Relaxed structures from a DFT study of interstitial F in amorphous In-Ga-Zn oxide (In:Ga:Zn = 10:1:1)

They can include metastable forms and reference structures, such as a clean host or a free molecule. Learned potentials proposed many of the starting structures, and made any amorphous part.

A periodic cell (FGa6In60O105Zn6, charge -1), relaxed in r2SCAN:
178
Lattice="13.4252 0 0 0 13.4252 0 0 0 13.4252" pbc="T T T"
O 6.298 10.313 0.011
O 11.449 12.46 0.138
O 5.832 0.331 0.239
In 10.416 3.288 0.216
O 12.402 3.897 0.303
In 0.444 2.364 0.552
O 0.83 6.268 0.636
O 1.887 0.406 0.704
In 9.024 6.061 0.696
O 9.897 1.391 0.839
O 3.167 9.27 0.855
In 2.667 7.173 1.011
O 10.995 6.841 1.137
In 3.952 13.249 1.158
In 6.241 2.309 1.331
O 0.954 11.012 1.483
In 7.239 12.688 1.48
O 3.868 5.497 1.59
O 4.212 1.973 1.687
O 9.269 4.229 1.685
In 3.035 3.623 1.838
In 12.871 5.236 1.798
In 5.876 5.975 1.757
O 10.414 9.658 1.765
In 12.373 10.471 1.794
In 11.093 0.165 1.989
In 5.494 9.87 1.968
O 12.977 1.262 2.127
O 1.028 3.667 2.238
O 5.424 11.993 2.32
O 7.17 1.063 2.647
O 6.347 4.059 2.608
O 7.872 6.463 2.575
O 9.025 12.451 2.586
In 0.904 13.055 2.619
O 5.481 7.799 2.674
In 2.318 10.012 2.775
O 2.831 12.203 2.831
O 7.403 9.761 2.893
O 2.246 7.761 2.99
O 12.318 12.21 2.973
In 11.017 7.726 3.059
O 12.609 9.062 3.324
In 9.315 10.509 3.375
In 8.357 4.542 3.518
O 12.693 6.409 3.452
Ga 7.561 8.03 3.509
O 11.92 3.704 3.647
O 4.26 9.901 3.764
O 1.751 1.161 3.889
In 0.222 2.561 3.944
In 8.567 0.667 4.039
O 10.63 0.885 4.048
F 10.041 5.67 4.191
O 9.403 8.444 4.172
Zn 5.306 4.135 4.264
In 3.906 7.827 4.343
O 3.534 3.416 4.353
In 4.143 12.041 4.427
In 0.557 7.905 4.454
O 1.668 9.671 4.723
Zn 10.734 2.726 4.78
O 8.75 2.819 4.844
O 4.674 0.667 4.947
O 4.498 5.832 4.933
Ga 3.156 1.693 4.956
O 10.25 11.38 4.998
In 11.735 12.809 5.126
O 0.773 4.217 5.154
In 12.315 5.218 5.171
O 7.005 7.757 5.249
O 6.929 4.697 5.298
O 0.268 12.351 5.285
In 2.578 5.016 5.603
O 2.228 7.116 5.689
O 7.993 13.293 5.832
O 12.671 1.396 5.877
O 5.454 11.551 5.947
O 12.978 6.978 6.073
O 8.051 10.031 6.215
O 2.747 12.181 6.23
In 6.079 9.612 6.278
Ga 7.819 3.449 6.372
O 11.144 3.96 6.446
In 5.934 6.318 6.442
O 4.592 8.168 6.406
In 8.878 8.194 6.424
In 1.07 10.708 6.365
In 6.074 0.276 6.462
O 2.27 1.809 6.591
O 10.44 6.947 6.619
In 9.093 11.682 6.715
In 0.962 0.209 6.815
O 12.808 9.592 6.971
O 6.71 2.218 7.178
Ga 11.924 8.017 7.249
O 10.928 12.434 7.496
In 12.217 2.541 7.573
O 8.603 4.502 7.641
In 2.751 7.863 7.574
O 2.727 5.071 7.718
In 3.94 11.38 7.758
O 7.159 7.467 7.884
O 0.148 4.061 7.988
In 10.491 5.393 7.969
O 2.379 9.877 7.991
O 10.341 9.268 8.077
O 0.416 12.004 8.082
O 5.722 4.938 8.195
Zn 11.974 10.894 8.152
O 5.288 13.018 8.25
In 1.945 3.015 8.306
O 5.674 10.168 8.357
O 8.366 12.035 8.671
O 0.344 1.495 8.786
O 12.233 6.99 8.81
O 10.81 1.714 8.933
O 3.807 2.394 8.94
In 5.921 2.883 9.033
In 0.522 5.664 9.112
In 7.607 5.72 9.096
O 4.155 7.343 9.187
Zn 6.562 11.785 9.206
In 9.914 13.244 9.22
In 3.977 5.245 9.445
O 1.503 7.494 9.359
O 9.459 6.595 9.64
In 5.988 8.467 9.552
O 3.136 12.044 9.625
O 11.042 4.282 9.652
In 4.054 0.46 9.802
In 1.299 11.085 9.751
In 9.736 8.764 9.985
O 12.666 10.264 10.002
O 7.654 3.792 10.16
O 5.888 1.278 10.322
In 9.559 2.9 10.324
O 2.082 4.459 10.322
In 12.47 1.38 10.476
In 13.154 8.245 10.501
O 6.456 6.51 10.693
O 7.719 9.091 10.659
O 11.375 12.966 10.735
O 8.793 0.88 10.792
O 4.808 4.017 10.944
In 3.068 8.098 10.881
In 11.023 5.824 11.071
O 13.204 6.044 11.131
O 4.714 9.34 11.133
O 6.312 11.848 11.148
O 11.206 7.9 11.344
O 1.516 9.416 11.294
O 3.042 1.079 11.496
Zn 3.202 3.002 11.519
O 9.998 10.298 11.67
O 10.94 2.228 11.781
O 0.861 12.017 11.76
In 6.941 0.619 11.904
In 6.601 4.427 11.912
In 12.054 11.287 11.865
Zn 7.396 7.48 12.014
O 0.272 1.429 12.1
In 7.975 10.689 12.113
Ga 5.021 10.864 12.139
Ga 1.653 0.199 12.286
In 1.361 5.28 12.293
O 2.96 6.688 12.342
O 9.691 4.881 12.369
In 10.103 0.268 12.479
O 7.1 2.67 12.905
O 3.611 11.763 12.921
O 8.294 12.608 12.995
In 1.851 10.535 13.071
O 2.181 3.518 13.153
O 8.726 7.962 13.212
O 12.558 9.714 13.186
In 10.681 8.696 13.274
O 6.892 5.862 13.373

A periodic cell (FGa6In60O105Zn6, charge -1), relaxed in HSE06:
178
Lattice="13.4252 0 0 0 13.4252 0 0 0 13.4252" pbc="T T T"
O 11.427 12.482 0.154
O 5.827 0.343 0.262
In 10.39 3.299 0.257
O 12.34 4 0.273
In 0.356 2.481 0.409
O 0.99 6.389 0.504
O 1.981 0.409 0.665
In 9.028 6.059 0.708
O 3.056 9.304 0.818
O 9.903 1.403 0.878
In 2.889 7.208 1.003
O 11.048 6.85 1.111
In 3.985 13.183 1.147
In 6.234 2.328 1.358
In 3.043 3.584 1.436
O 3.939 5.391 1.4
In 12.919 5.497 1.544
O 0.969 11.085 1.467
In 7.237 12.721 1.506
O 4.216 1.981 1.697
O 9.255 4.257 1.703
In 5.904 5.937 1.812
O 10.453 9.697 1.775
In 12.404 10.521 1.793
In 11.196 0.224 1.961
O 13.053 1.322 1.996
O 1.086 3.768 2.023
In 5.579 9.794 1.988
O 5.085 7.749 2.31
O 5.471 11.909 2.264
In 0.992 13.127 2.517
O 7.849 6.452 2.646
O 8.96 12.412 2.623
O 7.183 1.092 2.655
O 6.372 4.035 2.668
In 2.318 10.022 2.751
O 2.879 12.216 2.824
O 2.262 7.733 2.962
In 11.111 7.741 3.032
O 7.428 9.586 2.964
O 12.423 12.274 2.966
O 12.716 9.016 3.187
O 12.723 6.344 3.366
In 9.312 10.506 3.383
In 8.413 4.496 3.578
In 0.361 2.719 3.701
Ga 7.881 7.957 3.689
O 4.269 9.86 3.741
O 11.927 3.547 3.773
O 1.738 1.22 3.876
In 8.601 0.686 4.017
O 10.651 0.828 3.954
F 10.074 5.677 4.178
O 9.594 8.484 4.181
Zn 5.326 4.018 4.327
In 3.926 7.805 4.283
In 0.626 7.862 4.357
In 4.161 11.972 4.446
O 1.563 9.702 4.665
O 4.575 5.844 4.826
O 8.855 2.802 4.921
O 3.673 3.306 4.895
O 4.604 0.588 5.022
Zn 10.885 2.525 5.012
O 0.873 4.258 5.039
O 10.235 11.394 5.011
Ga 3.067 1.579 5.124
In 12.357 5.14 5.091
In 11.708 12.786 5.057
O 6.98 4.652 5.319
O 7.128 7.728 5.332
O 0.205 12.46 5.46
In 2.661 5.038 5.593
O 2.287 7.13 5.677
O 8.016 13.356 5.809
O 13.021 6.925 5.928
O 5.597 11.557 5.864
O 2.832 11.916 6.126
O 12.219 1.369 6.19
In 6.108 9.623 6.23
O 8.082 10.053 6.175
Ga 7.864 3.428 6.419
In 5.994 6.3 6.396
O 4.66 8.148 6.35
In 1.048 10.745 6.353
In 6.093 0.254 6.452
O 11.181 4.115 6.527
O 2.078 1.578 6.706
O 10.455 7.09 6.677
In 9.055 11.739 6.719
In 8.884 8.322 6.814
O 12.751 9.595 6.972
In 0.495 0.296 7.085
Ga 12.081 7.934 7.129
O 6.733 2.207 7.222
In 2.809 7.899 7.534
O 10.844 12.366 7.636
O 8.614 4.537 7.672
O 2.752 5.058 7.692
In 3.919 11.329 7.748
In 12.054 2.72 7.803
O 0.196 4.069 7.963
In 10.472 5.494 7.983
O 7.181 7.483 7.963
O 2.334 9.849 7.997
In 1.957 3.021 8.199
O 5.751 4.96 8.16
Zn 11.859 10.803 8.22
O 0.367 11.945 8.154
O 5.216 12.999 8.198
O 10.113 9.418 8.271
O 5.667 10.153 8.322
O 8.214 12.207 8.597
O 12.293 6.996 8.746
O 0.187 1.552 8.888
O 3.761 2.401 8.947
O 10.682 1.716 9.043
In 5.907 2.876 9.044
In 0.574 5.67 9.079
In 7.604 5.709 9.135
O 4.178 7.371 9.146
Zn 6.483 11.799 9.216
O 1.529 7.494 9.33
In 9.813 13.245 9.266
In 4.013 5.29 9.382
O 11.045 4.277 9.629
In 5.998 8.483 9.56
O 3.111 12.01 9.594
In 4.005 0.431 9.733
O 9.474 6.588 9.671
In 1.284 11.05 9.769
O 12.627 10.231 10.049
In 9.707 8.742 10.136
O 7.637 3.791 10.192
O 5.829 1.246 10.303
O 2.13 4.544 10.263
In 9.523 2.923 10.4
In 13.151 8.227 10.463
In 12.367 1.32 10.551
O 6.462 6.496 10.723
O 7.681 9.073 10.741
O 4.827 4.021 10.85
In 3.069 8.134 10.825
O 11.268 12.939 10.79
O 8.737 0.895 10.884
In 11.055 5.792 11.089
O 13.232 6.044 11.09
O 4.701 9.361 11.079
O 6.302 11.834 11.171
Zn 3.172 2.982 11.282
O 1.5 9.406 11.272
O 2.968 1.068 11.39
O 11.234 7.866 11.379
O 10.903 2.229 11.839
O 9.964 10.274 11.76
O 0.843 12.012 11.756
In 6.872 0.633 11.909
In 6.546 4.467 11.917
In 12.031 11.29 11.883
O 0.22 1.363 12.119
Zn 7.318 7.505 12.105
Ga 5.011 10.83 12.147
In 1.505 5.4 12.181
In 7.942 10.697 12.152
Ga 1.653 0.189 12.279
O 3.12 6.731 12.282
O 9.712 4.87 12.375
In 10.032 0.26 12.534
O 6.995 2.703 12.909
O 2.124 3.516 12.931
O 3.609 11.744 12.896
O 8.249 12.598 13.029
In 1.816 10.536 13.055
O 8.772 7.915 13.221
O 12.551 9.752 13.204
In 10.691 8.721 13.298
O 6.908 5.857 13.407
O 6.284 10.193 13.408
